Relaxed structures from a DFT study of F on O's site in amorphous Ga-Zn oxide (Ga:Zn = 5:1)

They can include metastable forms and reference structures, such as a clean host or a free molecule. Learned potentials proposed many of the starting structures, and made any amorphous part.

A periodic cell (FGa60O101Zn12, charge +1), relaxed in r2SCAN:
174
Lattice="12.8299 0 0 0 12.8299 0 0 0 12.8299" pbc="T T T"
O 10.008 12.336 0.011
Ga 1.187 7.616 0.134
Ga 5.567 3.703 0.178
O 10.129 4.736 0.156
O 12.215 6.681 0.164
O 0.123 4.046 0.412
Ga 5.525 6.938 0.396
Ga 11.234 8.252 0.474
O 3.073 3.269 0.618
O 0.094 11.71 0.644
O 3.832 0.693 0.732
Ga 0.277 2.237 0.737
O 4.791 5.26 0.828
O 11.438 1.503 0.856
O 4.186 8.027 0.95
Ga 7.188 1.29 1.147
Ga 8.707 4.082 1.121
Ga 2.96 5.054 1.125
Ga 3.771 11.781 1.058
O 5.523 11.097 1.182
Ga 11.689 5.12 1.273
Ga 8.813 11.398 1.255
O 8.834 2.246 1.352
Ga 8.421 8.272 1.402
Ga 11.483 12.525 1.384
O 2.774 10.325 1.523
O 5.964 2.597 1.584
O 6.892 7.179 1.586
Zn 0.826 10.069 1.748
Ga 3.137 1.88 1.85
O 1.536 7.969 1.993
O 7.569 12.606 2.093
O 1.317 1.655 2.202
O 7.99 9.923 2.163
O 11.27 8.773 2.275
O 10.308 11.486 2.431
O 9.168 6.929 2.491
Zn 10.393 1.998 2.575
O 10.899 3.882 2.619
Zn 3.473 8.743 2.595
O 2.223 5.165 2.798
O 12.116 6.175 2.832
Ga 6.542 10.99 2.813
O 8.269 4.501 2.957
Ga 1.058 6.596 3.147
Ga 7.399 6.249 3.16
O 11.902 0.613 3.279
Zn 6.307 3.43 3.326
Ga 10.709 7.385 3.393
O 3.703 2.487 3.466
O 12.814 10.519 3.458
O 4.434 12.421 3.538
Ga 10.98 10.211 3.611
O 5.361 9.788 3.732
O 5.918 5.183 3.841
Ga 0.749 1.119 3.936
Ga 9.959 4.558 4.025
O 9.41 1.132 4.203
Zn 2.357 3.781 4.179
O 2.747 9.779 4.247
O 6.354 1.779 4.282
Ga 4.595 1.179 4.431
O 4.214 7.384 4.451
O 7.175 11.661 4.531
Ga 7.714 0.596 4.587
O 7.292 7.389 4.608
O 10.13 8.842 4.566
Ga 4.174 10.964 4.604
Ga 10.899 0.257 4.807
O 0.796 2.796 4.756
O 10.276 6.197 4.845
Ga 1.175 10.78 4.764
O 1.683 12.565 4.792
O 1.408 6.967 4.902
Ga 4.725 5.734 5.101
Ga 5.757 8.485 5.059
O 10.922 11.364 5.366
O 10.292 3.545 5.518
Ga 2.702 8.297 5.542
O 3.544 4.419 5.641
Ga 8.617 8.375 5.558
F 12.602 4.982 5.772
O 12.152 1.08 5.93
Ga 12.131 3.045 5.868
O 3.864 1.476 6.135
O 7.116 9.354 6.055
O 1.214 9.625 6.191
Ga 7.239 11.288 6.403
O 4.151 11.466 6.364
O 7.441 0.392 6.501
Ga 10.892 6.606 6.544
O 4.424 8.859 6.451
Ga 1.16 6.047 6.629
Zn 2.698 12.781 6.594
Ga 4.205 3.14 6.812
O 5.398 6.109 6.898
O 6.109 3.268 6.993
O 2.549 7.206 7.099
O 9.512 7.741 7.052
O 12.549 7.224 7.172
O 8.834 10.66 7.201
Ga 10.538 11.224 7.197
Ga 9.835 3.887 7.39
O 8.363 5.242 7.485
Ga 0.191 8.966 7.534
Ga 7.203 1.832 7.586
O 11.582 2.953 7.652
Ga 6.617 4.957 7.708
O 1.16 12.268 7.697
Ga 12.522 0.668 7.751
Ga 4.629 10.244 7.835
O 1.314 4.663 7.907
Ga 4.241 7.264 7.895
O 8.853 2.461 8.034
O 10.737 5.468 8.009
O 11.51 9.9 8.066
O 6.392 10.818 8.079
O 10.908 12.746 8.177
Ga 7.813 9.606 8.451
O 3.86 3.446 8.604
Ga 9.098 6.659 8.721
Zn 12.805 3.537 9.015
O 7.527 7.818 8.951
O 4.631 8.705 8.991
O 1.261 9.231 9.01
Ga 1.654 11.012 8.998
O 3.493 11.284 9.041
Zn 9.884 1.296 9.246
O 0.338 1.594 9.227
Ga 2.604 4.828 9.228
O 6.322 1.586 9.251
O 3.633 6.311 9.415
Zn 12.05 6.321 9.417
O 6.384 4.588 9.552
Ga 5.308 3.09 9.71
O 10.594 7.55 9.65
Ga 10.645 9.336 9.668
O 8.944 10.015 9.854
Zn 2.291 7.735 9.987
O 0.937 6.342 10.224
O 8.76 12.785 10.162
O 9.005 5.41 10.329
Zn 5.991 8.104 10.251
O 3.103 0.958 10.486
O 11.994 4.544 10.542
Ga 7.087 0.539 10.614
Ga 1.213 0.732 10.553
O 0.913 11.725 10.581
Ga 3.999 12.165 10.607
O 2.017 3.844 10.714
O 10.037 2.473 10.851
O 5.809 12.094 10.943
Ga 7.329 5.316 11.033
O 11.127 10.576 10.98
Ga 10.273 4.261 11.148
Ga 9.355 11.335 11.19
O 4.797 3.011 11.464
O 6.245 6.679 11.543
Ga 0.748 5.006 11.61
Ga 2.949 2.494 11.708
O 2.282 8.533 11.733
O 5.469 9.247 11.757
Ga 12.719 10.825 11.876
O 1.24 1.639 12.131
O 3.532 11.173 12.067
O 7.44 1.341 12.187
Ga 6.196 10.818 12.291
Zn 9.614 1.427 12.387
O 7.993 10.934 12.414
Ga 3.706 9.335 12.504
O 7.323 4.339 12.649
O 1.995 5.941 12.712
O 9.529 8.529 12.824
O 12.796 9.184 12.77

A periodic cell (FGa60O101Zn12, charge +1), relaxed in HSE06:
174
Lattice="12.8299 0 0 0 12.8299 0 0 0 12.8299" pbc="T T T"
O 9.535 8.52 0.017
O 9.991 12.344 0.012
Ga 1.193 7.619 0.127
Ga 5.549 3.713 0.19
O 10.127 4.736 0.159
O 12.217 6.694 0.171
O 0.119 4.049 0.406
Ga 5.525 6.93 0.419
Ga 11.242 8.259 0.485
O 3.086 3.253 0.617
O 0.048 11.73 0.612
O 3.829 0.667 0.727
Ga 0.265 2.24 0.729
O 4.761 5.272 0.83
O 11.427 1.511 0.862
O 4.239 8.129 0.889
Ga 8.704 4.091 1.123
Ga 2.932 5.03 1.125
Ga 3.754 11.754 1.055
Ga 7.187 1.304 1.151
O 5.507 11.078 1.182
Ga 11.694 5.129 1.27
Ga 8.799 11.405 1.26
O 8.828 2.26 1.36
Ga 8.42 8.281 1.416
Ga 11.452 12.535 1.37
O 5.968 2.611 1.589
O 6.897 7.17 1.594
Zn 0.769 10.137 1.737
O 2.673 10.479 1.694
Ga 3.126 1.85 1.837
O 1.565 7.948 1.977
O 7.547 12.606 2.072
O 1.306 1.648 2.184
O 7.973 9.933 2.157
O 11.274 8.788 2.278
O 10.299 11.491 2.426
O 9.165 6.949 2.509
Zn 3.406 8.831 2.504
Zn 10.393 2.014 2.583
O 10.909 3.896 2.619
O 2.205 5.14 2.795
O 12.124 6.194 2.82
Ga 6.527 11.005 2.825
O 8.29 4.517 2.957
Ga 1.07 6.591 3.144
Ga 7.406 6.255 3.172
O 11.896 0.621 3.283
Zn 6.357 3.431 3.332
Ga 10.717 7.399 3.39
O 3.68 2.437 3.459
O 12.793 10.526 3.476
Ga 10.966 10.226 3.62
O 4.492 12.405 3.576
O 5.375 9.791 3.751
Ga 0.753 1.106 3.919
O 5.946 5.176 3.858
Ga 9.981 4.572 4.024
O 9.411 1.141 4.215
Zn 2.369 3.759 4.184
O 6.367 1.788 4.295
O 2.764 9.752 4.271
Ga 4.613 1.175 4.431
O 4.241 7.355 4.488
O 7.199 11.672 4.534
Ga 7.721 0.606 4.612
O 7.295 7.387 4.62
O 10.125 8.849 4.56
Ga 4.178 10.948 4.618
Ga 1.193 10.762 4.744
Ga 10.901 0.268 4.809
O 0.798 2.77 4.755
O 10.307 6.204 4.839
O 1.68 12.553 4.78
O 1.426 6.953 4.896
Ga 4.754 5.715 5.12
Ga 5.759 8.48 5.062
O 10.887 11.38 5.366
O 10.307 3.555 5.512
Ga 2.727 8.27 5.529
O 3.581 4.386 5.634
Ga 8.617 8.377 5.551
F 12.633 4.965 5.767
O 12.144 1.076 5.946
Ga 12.14 3.036 5.866
O 7.126 9.359 6.047
O 3.886 1.463 6.135
O 1.2 9.624 6.176
Ga 7.243 11.284 6.398
O 4.129 11.437 6.38
O 7.436 0.392 6.513
Ga 10.893 6.615 6.543
O 4.439 8.844 6.461
Ga 1.155 6.057 6.633
Zn 2.698 12.773 6.574
Ga 4.229 3.118 6.814
O 5.401 6.084 6.922
O 6.123 3.258 7.016
O 9.506 7.733 7.037
O 2.55 7.205 7.094
O 12.546 7.232 7.152
O 8.831 10.671 7.207
Ga 10.533 11.23 7.194
Ga 9.848 3.884 7.382
O 8.367 5.231 7.501
Ga 0.181 8.976 7.512
Ga 7.216 1.827 7.6
O 11.588 2.965 7.644
Ga 6.626 4.946 7.726
O 1.172 12.271 7.707
Ga 12.528 0.652 7.754
Ga 4.63 10.226 7.843
O 1.317 4.676 7.917
Ga 4.238 7.255 7.889
O 8.867 2.457 8.026
O 10.735 5.472 7.998
O 11.495 9.897 8.056
O 6.39 10.807 8.069
O 10.916 12.739 8.184
Ga 7.816 9.614 8.441
O 3.877 3.425 8.604
Ga 9.098 6.655 8.71
O 7.546 7.825 8.931
Zn 12.808 3.532 9.013
O 4.637 8.682 8.989
O 1.245 9.24 8.989
Ga 1.658 11.012 8.997
O 3.496 11.257 9.074
O 0.336 1.586 9.225
Ga 2.627 4.794 9.21
Zn 9.881 1.292 9.252
O 6.338 1.596 9.266
O 3.605 6.3 9.398
Zn 12.013 6.312 9.438
O 6.386 4.591 9.57
O 10.571 7.557 9.636
Ga 5.321 3.091 9.722
Ga 10.63 9.34 9.654
O 8.936 10.023 9.85
Zn 2.239 7.711 9.944
Zn 6.038 8.079 10.218
O 8.749 12.786 10.174
O 9 5.41 10.343
O 0.884 6.36 10.255
O 3.091 0.939 10.509
O 11.986 4.53 10.543
Ga 7.083 0.547 10.631
Ga 1.203 0.73 10.556
O 0.909 11.724 10.578
Ga 3.985 12.15 10.633
O 2.02 3.849 10.708
O 10.032 2.475 10.856
O 11.114 10.569 10.973
O 5.788 12.132 10.989
Ga 7.329 5.321 11.051
Ga 10.268 4.258 11.153
Ga 9.348 11.335 11.189
O 4.791 3.02 11.468
Ga 0.745 5.007 11.602
O 6.239 6.682 11.559
O 5.531 9.297 11.648
Ga 2.943 2.495 11.703
O 2.292 8.502 11.701
Ga 12.703 10.826 11.86
O 1.228 1.653 12.121
O 3.52 11.115 12.08
O 7.442 1.353 12.195
Ga 3.788 9.274 12.312
Ga 6.207 10.84 12.307
Zn 9.601 1.434 12.391
O 7.998 10.933 12.418
O 7.307 4.353 12.667
O 1.985 5.934 12.717
O 12.808 9.194 12.771

A periodic cell (Ga60O102Zn12), relaxed in r2SCAN:
174
Lattice="12.8299 0 0 0 12.8299 0 0 0 12.8299" pbc="T T T"
O 10.027 12.317 0.017
Ga 1.192 7.608 0.12
Ga 5.593 3.697 0.185
O 10.154 4.714 0.151
O 12.223 6.669 0.164
O 0.147 4.04 0.435
Ga 5.541 6.941 0.378
Ga 11.243 8.243 0.462
O 3.103 3.263 0.649
O 0.105 11.681 0.652
O 3.839 0.681 0.771
O 11.46 1.488 0.845
Ga 0.299 2.232 0.766
O 4.814 5.26 0.812
O 4.199 8.014 0.963
Ga 7.215 1.276 1.148
Ga 8.728 4.064 1.11
Ga 2.986 5.056 1.138
Ga 3.789 11.767 1.083
O 5.539 11.076 1.2
O 8.861 2.226 1.345
Ga 11.7 5.111 1.28
Ga 8.834 11.389 1.258
Ga 8.433 8.27 1.381
Ga 11.511 12.515 1.406
O 2.79 10.31 1.532
O 5.997 2.586 1.583
O 6.896 7.188 1.577
Zn 0.832 10.044 1.754
Ga 3.128 1.869 1.88
O 1.535 7.974 1.979
O 7.585 12.593 2.101
O 1.316 1.661 2.249
O 8.007 9.914 2.155
O 11.288 8.763 2.26
O 9.182 6.913 2.433
O 10.325 11.468 2.435
Zn 10.416 1.986 2.576
O 10.898 3.871 2.626
Zn 3.466 8.714 2.607
O 2.261 5.2 2.814
O 12.123 6.169 2.83
Ga 6.569 10.976 2.829
O 8.263 4.482 2.93
Ga 7.415 6.237 3.135
Ga 1.057 6.612 3.157
O 11.911 0.601 3.26
Zn 6.317 3.414 3.33
Ga 10.707 7.367 3.376
O 3.75 2.487 3.472
O 0.005 10.497 3.472
Ga 10.998 10.197 3.618
O 4.484 12.4 3.561
O 5.929 5.173 3.827
O 5.418 9.785 3.786
Ga 0.722 1.142 4.023
Ga 9.935 4.537 4.027
O 9.423 1.127 4.202
Zn 2.41 3.804 4.175
O 6.379 1.763 4.289
O 2.775 9.773 4.254
Ga 4.617 1.168 4.442
O 4.261 7.385 4.458
O 10.153 8.823 4.546
O 7.242 11.628 4.544
Ga 7.737 0.58 4.6
O 7.327 7.355 4.6
Ga 4.201 10.947 4.63
Ga 10.921 0.277 4.816
O 0.861 2.85 4.761
O 10.158 6.194 4.803
Ga 1.198 10.775 4.776
O 1.713 12.559 4.784
O 1.398 7.057 4.884
Ga 4.762 5.735 5.108
Ga 5.825 8.471 5.096
O 10.941 11.376 5.367
O 10.27 3.526 5.526
Ga 2.729 8.281 5.544
O 3.595 4.409 5.645
Ga 8.715 8.219 5.585
O 12.229 1.126 5.832
Ga 12.205 3.264 5.847
O 12.499 5.123 5.832
O 3.888 1.467 6.144
O 7.233 9.27 6.115
O 1.244 9.646 6.225
Ga 7.313 11.247 6.403
O 4.14 11.458 6.383
O 7.458 0.37 6.506
Ga 11.092 6.352 6.473
O 4.462 8.854 6.459
Ga 1.133 6.006 6.617
Zn 2.693 12.787 6.597
Ga 4.228 3.131 6.824
O 5.437 6.103 6.905
O 6.132 3.245 7.006
O 9.689 7.6 7.019
O 2.594 7.133 7.057
O 8.89 10.678 7.248
Ga 10.595 11.245 7.204
O 12.6 7.212 7.344
Ga 9.836 3.832 7.388
O 8.383 5.196 7.465
Ga 7.219 1.805 7.595
O 11.652 2.853 7.619
Ga 0.213 8.965 7.559
Ga 12.504 0.839 7.711
Ga 6.643 4.94 7.719
O 1.157 12.355 7.714
Ga 4.643 10.244 7.843
Ga 4.259 7.25 7.895
O 1.353 4.636 7.957
O 8.869 2.421 8.059
O 10.752 5.366 8.067
O 11.542 9.923 8.094
O 6.419 10.791 8.055
O 10.936 12.803 8.128
Ga 7.84 9.563 8.42
O 3.892 3.434 8.619
Ga 9.192 6.615 8.665
O 7.582 7.772 8.913
Zn 12.811 3.566 9.004
O 4.662 8.696 8.993
O 1.309 9.266 9.015
Ga 1.649 11.062 8.974
O 3.504 11.288 9.047
Zn 9.91 1.265 9.271
O 0.337 1.627 9.279
O 6.339 1.56 9.261
Ga 2.639 4.82 9.257
O 3.66 6.312 9.427
Zn 12.118 6.351 9.386
O 6.406 4.567 9.562
Ga 5.334 3.068 9.724
O 10.625 7.529 9.68
Ga 10.649 9.313 9.664
O 8.937 9.972 9.868
Zn 2.313 7.75 9.983
Zn 6.039 8.093 10.235
O 8.777 12.753 10.163
O 9.036 5.384 10.323
O 0.973 6.354 10.265
O 3.119 0.953 10.508
Ga 7.108 0.511 10.621
Ga 1.221 0.744 10.57
O 12.034 4.541 10.555
O 0.932 11.733 10.594
Ga 4.006 12.156 10.616
O 2.071 3.852 10.759
O 10.066 2.458 10.855
O 5.821 12.073 10.946
Ga 7.366 5.308 11.026
O 11.135 10.572 10.968
Ga 10.309 4.254 11.136
Ga 9.361 11.3 11.193
O 4.825 2.986 11.48
O 6.283 6.675 11.534
Ga 0.772 4.999 11.623
Ga 2.973 2.486 11.737
O 2.306 8.528 11.74
O 5.49 9.217 11.768
Ga 12.726 10.82 11.868
O 3.571 11.165 12.086
O 7.461 1.322 12.187
O 1.272 1.628 12.166
Ga 6.2 10.8 12.3
Zn 9.657 1.409 12.392
O 7.995 10.934 12.421
Ga 3.721 9.325 12.522
O 7.345 4.33 12.644
O 2.01 5.936 12.734
O 12.803 9.168 12.739
O 9.542 8.549 12.807

A periodic cell (FGa60O101Zn12, charge -1), relaxed in r2SCAN:
174
Lattice="12.8299 0 0 0 12.8299 0 0 0 12.8299" pbc="T T T"
O 10.107 4.732 0.069
Ga 1.123 7.575 0.095
O 9.486 8.535 0.105
Ga 5.589 3.674 0.155
O 12.148 6.645 0.191
O 0.064 4.019 0.415
Ga 5.558 6.949 0.431
Ga 11.192 8.206 0.532
O 3.047 3.301 0.638
O 0.13 11.672 0.625
O 3.728 0.702 0.691
Ga 0.291 2.224 0.791
O 4.83 5.246 0.807
O 11.436 1.503 0.908
O 4.148 7.962 0.972
Ga 3.764 11.799 1.042
Ga 7.172 1.269 1.101
Ga 8.712 4.087 1.075
O 8.808 2.22 1.25
Ga 3.001 5.086 1.155
O 5.528 11.163 1.184
Ga 8.83 11.369 1.244
Ga 11.614 5.084 1.274
Ga 11.534 12.496 1.402
O 5.849 2.47 1.505
Ga 8.412 8.261 1.546
O 2.809 10.3 1.506
O 6.838 7.266 1.681
Zn 0.837 10.013 1.74
Ga 3.196 1.922 1.867
O 1.51 7.964 1.967
O 7.608 12.605 2.063
O 1.37 1.68 2.23
O 7.975 9.952 2.209
O 11.268 8.617 2.349
O 10.351 11.364 2.374
Zn 10.309 2.061 2.521
O 7.753 4.511 2.516
O 10.546 4.003 2.559
O 9.128 6.878 2.613
Zn 3.447 8.675 2.614
O 12.186 6.047 2.818
Ga 6.549 11.075 2.839
O 2.312 5.217 2.856
O 12.066 0.39 3.16
Zn 6.269 3.451 3.235
Ga 7.346 6.176 3.194
Ga 1.072 6.61 3.175
O 3.845 2.543 3.446
Ga 10.731 7.194 3.465
O 12.809 10.394 3.464
O 4.529 12.454 3.496
Ga 10.96 10.077 3.601
O 5.384 9.857 3.764
Ga 0.854 0.952 3.941
O 5.854 5.167 3.971
O 9.528 1.089 4.101
Zn 2.423 3.786 4.185
O 2.768 9.763 4.225
O 6.433 1.816 4.251
Ga 4.694 1.207 4.41
Ga 10.614 4.175 4.462
O 4.205 7.428 4.47
O 7.241 11.754 4.539
Ga 10.99 0.13 4.644
Ga 7.818 0.697 4.605
O 7.253 7.383 4.643
O 10.123 8.721 4.603
Ga 4.133 11.024 4.566
Ga 1.175 10.706 4.744
O 1.873 12.405 4.705
O 1.247 2.48 4.891
O 1.368 7.158 4.895
O 10.697 6.053 4.95
Ga 5.762 8.533 5.062
Ga 4.68 5.775 5.164
O 10.839 11.267 5.289
Ga 12.364 2.929 5.544
O 9.127 3.801 5.476
F 0.502 4.839 5.527
Ga 2.731 8.335 5.543
Ga 8.588 8.358 5.566
O 12.314 0.846 5.688
O 3.504 4.464 5.729
O 3.978 1.46 6.127
O 7.138 9.411 6.052
O 1.262 9.697 6.262
O 4.169 11.494 6.336
Ga 7.276 11.352 6.38
O 7.545 0.473 6.507
O 4.441 8.893 6.478
Ga 10.882 6.635 6.648
Zn 2.714 12.818 6.558
Ga 1.206 6.085 6.66
Ga 4.21 3.137 6.797
O 6.103 3.319 7.037
O 5.311 6.176 6.968
O 2.548 7.268 7.111
O 9.471 7.738 7.087
Ga 10.559 11.278 7.141
Ga 9.443 4.091 7.225
O 8.842 10.739 7.242
O 12.56 7.205 7.272
O 12.085 2.708 7.357
Ga 0.207 8.972 7.543
Ga 7.258 1.908 7.581
Ga 12.533 0.86 7.653
O 8.194 5.461 7.683
O 1.199 12.423 7.718
Ga 6.479 5.016 7.779
Ga 4.632 10.303 7.819
O 10.773 5.256 7.88
O 10.919 0.008 8.036
Ga 4.202 7.347 7.959
O 11.507 9.921 8.019
O 8.865 2.583 8.131
O 1.249 4.847 8.104
O 6.389 10.912 8.056
Ga 7.797 9.722 8.475
O 3.842 3.426 8.603
Ga 8.97 6.796 8.818
Zn 12.755 3.52 8.939
O 7.459 7.958 8.998
O 4.629 8.784 9.028
O 1.242 9.289 9.029
Ga 1.635 11.085 8.953
O 3.483 11.322 9.013
Zn 9.935 1.306 9.222
O 6.331 1.573 9.22
Ga 2.657 4.801 9.271
O 0.121 1.559 9.405
Zn 12.04 6.283 9.409
O 3.557 6.373 9.467
O 6.268 4.593 9.597
O 10.576 7.552 9.572
Ga 10.661 9.354 9.621
Ga 5.283 3.029 9.725
O 8.963 10.019 9.873
Zn 2.197 7.763 10.042
O 8.788 12.761 10.102
O 8.974 5.473 10.335
Zn 5.957 8.167 10.317
O 3.053 0.958 10.482
O 11.976 4.527 10.479
O 0.757 6.537 10.495
Ga 7.1 0.486 10.552
Ga 1.149 0.724 10.595
O 0.938 11.7 10.595
Ga 3.968 12.173 10.601
O 10.018 2.464 10.831
O 2.018 3.88 10.759
O 5.798 12.057 10.891
Ga 7.29 5.303 11.021
O 11.153 10.563 10.951
Ga 10.242 4.259 11.085
Ga 9.383 11.347 11.195
O 4.755 2.962 11.466
Ga 0.703 4.999 11.641
O 6.274 6.712 11.568
Ga 2.917 2.479 11.748
O 2.251 8.575 11.781
O 5.454 9.246 11.856
Ga 12.741 10.777 11.867
O 7.437 1.235 12.141
O 3.542 11.176 12.063
O 1.233 1.633 12.173
Ga 6.191 10.842 12.303
Zn 9.607 1.415 12.366
O 7.995 10.936 12.399
O 7.314 4.209 12.497
Ga 3.675 9.338 12.585
O 1.967 5.917 12.764
O 12.737 9.149 12.792
O 10.039 12.323 12.82

A periodic cell (FGa60O101Zn12, charge -1), relaxed in HSE06:
174
Lattice="12.8299 0 0 0 12.8299 0 0 0 12.8299" pbc="T T T"
O 10.097 4.725 0.08
Ga 1.119 7.567 0.092
O 9.491 8.514 0.114
Ga 5.564 3.67 0.154
O 12.144 6.641 0.2
O 0.05 4.014 0.41
Ga 5.558 6.938 0.437
Ga 11.196 8.199 0.54
O 3.055 3.292 0.631
O 0.105 11.664 0.619
O 3.728 0.687 0.714
Ga 0.273 2.221 0.784
O 4.813 5.245 0.801
O 11.427 1.492 0.911
Ga 8.676 4.086 1.042
O 4.174 7.982 0.966
Ga 3.768 11.787 1.042
Ga 7.174 1.272 1.1
O 8.803 2.23 1.244
Ga 2.988 5.073 1.154
O 5.529 11.157 1.185
Ga 8.824 11.371 1.239
Ga 11.61 5.077 1.286
Ga 11.523 12.492 1.406
O 5.866 2.483 1.503
Ga 8.414 8.261 1.548
O 2.799 10.302 1.497
O 6.853 7.249 1.671
Zn 0.828 10.011 1.731
Ga 3.167 1.911 1.861
O 1.514 7.952 1.959
O 7.601 12.602 2.049
O 1.348 1.674 2.218
O 7.97 9.953 2.198
O 11.266 8.624 2.35
O 10.343 11.362 2.371
Zn 10.294 2.075 2.524
O 7.78 4.522 2.514
O 10.595 3.996 2.585
O 9.127 6.898 2.634
Zn 3.427 8.681 2.594
O 2.3 5.207 2.849
O 12.185 6.067 2.81
Ga 6.553 11.073 2.84
O 12.056 0.387 3.162
Zn 6.305 3.455 3.237
Ga 7.358 6.18 3.196
Ga 1.073 6.605 3.174
O 3.827 2.524 3.432
Ga 10.736 7.205 3.469
O 12.809 10.393 3.462
O 4.527 12.448 3.517
Ga 10.961 10.085 3.6
O 5.398 9.863 3.775
Ga 0.842 0.946 3.932
O 5.878 5.169 3.975
O 9.518 1.09 4.106
Zn 2.43 3.78 4.195
O 2.779 9.763 4.223
O 6.429 1.817 4.253
Ga 4.69 1.211 4.401
Ga 10.646 4.192 4.477
O 4.219 7.419 4.478
O 7.24 11.764 4.538
Ga 10.984 0.14 4.646
Ga 7.812 0.703 4.615
O 7.253 7.387 4.645
O 10.123 8.732 4.601
Ga 4.145 11.016 4.578
Ga 1.183 10.697 4.731
O 1.853 12.402 4.702
O 1.239 2.468 4.874
O 1.373 7.166 4.884
O 10.737 6.069 4.953
Ga 5.767 8.535 5.063
Ga 4.703 5.772 5.165
O 10.833 11.278 5.286
O 9.146 3.836 5.475
F 0.559 4.836 5.524
Ga 2.741 8.326 5.53
Ga 12.375 2.914 5.561
Ga 8.59 8.359 5.557
O 12.301 0.849 5.694
O 3.543 4.448 5.717
O 7.149 9.415 6.044
O 3.981 1.461 6.12
O 1.256 9.692 6.246
O 4.153 11.483 6.344
Ga 7.283 11.351 6.374
O 7.534 0.476 6.509
O 4.446 8.893 6.469
Zn 2.708 12.817 6.543
Ga 1.197 6.099 6.665
Ga 10.881 6.641 6.654
Ga 4.223 3.129 6.799
O 5.315 6.171 6.974
O 6.109 3.315 7.057
O 2.557 7.263 7.092
O 9.462 7.728 7.075
Ga 10.561 11.281 7.135
Ga 9.437 4.103 7.225
O 8.844 10.747 7.238
O 12.559 7.218 7.265
O 12.142 2.693 7.373
Ga 0.208 8.983 7.531
Ga 7.263 1.905 7.59
Ga 12.539 0.85 7.667
O 8.189 5.458 7.706
O 1.207 12.426 7.731
Ga 6.477 5.015 7.788
Ga 4.635 10.298 7.816
O 10.768 5.261 7.876
O 10.924 0.004 8.035
Ga 4.198 7.346 7.95
O 11.504 9.922 8.012
O 6.391 10.906 8.04
O 8.874 2.58 8.113
O 1.242 4.869 8.118
Ga 7.801 9.728 8.463
O 3.846 3.43 8.601
Ga 8.967 6.803 8.819
Zn 12.781 3.501 8.967
O 7.471 7.973 9.003
O 4.642 8.776 9.008
O 1.245 9.296 9.011
Ga 1.644 11.088 8.962
O 3.489 11.312 9.026
Zn 9.934 1.307 9.225
O 6.341 1.585 9.231
Ga 2.658 4.803 9.265
O 0.11 1.534 9.432
Zn 12.026 6.279 9.418
O 3.541 6.378 9.454
O 6.263 4.598 9.602
O 10.569 7.561 9.557
Ga 10.655 9.36 9.61
Ga 5.285 3.034 9.725
O 8.966 10.034 9.858
Zn 2.177 7.759 10.045
O 8.786 12.768 10.116
O 8.969 5.479 10.348
Zn 5.962 8.172 10.315
O 3.043 0.948 10.496
O 11.968 4.527 10.484
O 0.736 6.545 10.515
Ga 7.1 0.491 10.561
Ga 1.146 0.707 10.613
O 0.936 11.687 10.604
Ga 3.971 12.171 10.606
O 10.013 2.472 10.836
O 2.006 3.886 10.75
O 11.146 10.556 10.947
O 5.796 12.071 10.902
Ga 7.283 5.313 11.021
Ga 10.238 4.262 11.093
Ga 9.38 11.346 11.194
O 4.741 2.968 11.458
Ga 0.691 5.003 11.644
O 6.267 6.715 11.572
Ga 2.902 2.488 11.736
O 2.259 8.559 11.788
O 5.45 9.265 11.834
Ga 12.725 10.77 11.867
O 7.434 1.238 12.146
O 3.548 11.173 12.065
O 1.23 1.637 12.176
Ga 6.191 10.847 12.304
Zn 9.608 1.411 12.367
O 7.994 10.931 12.395
O 7.287 4.214 12.49
Ga 3.681 9.336 12.573
O 1.956 5.906 12.77
O 12.736 9.142 12.787
O 10.031 12.316 12.818
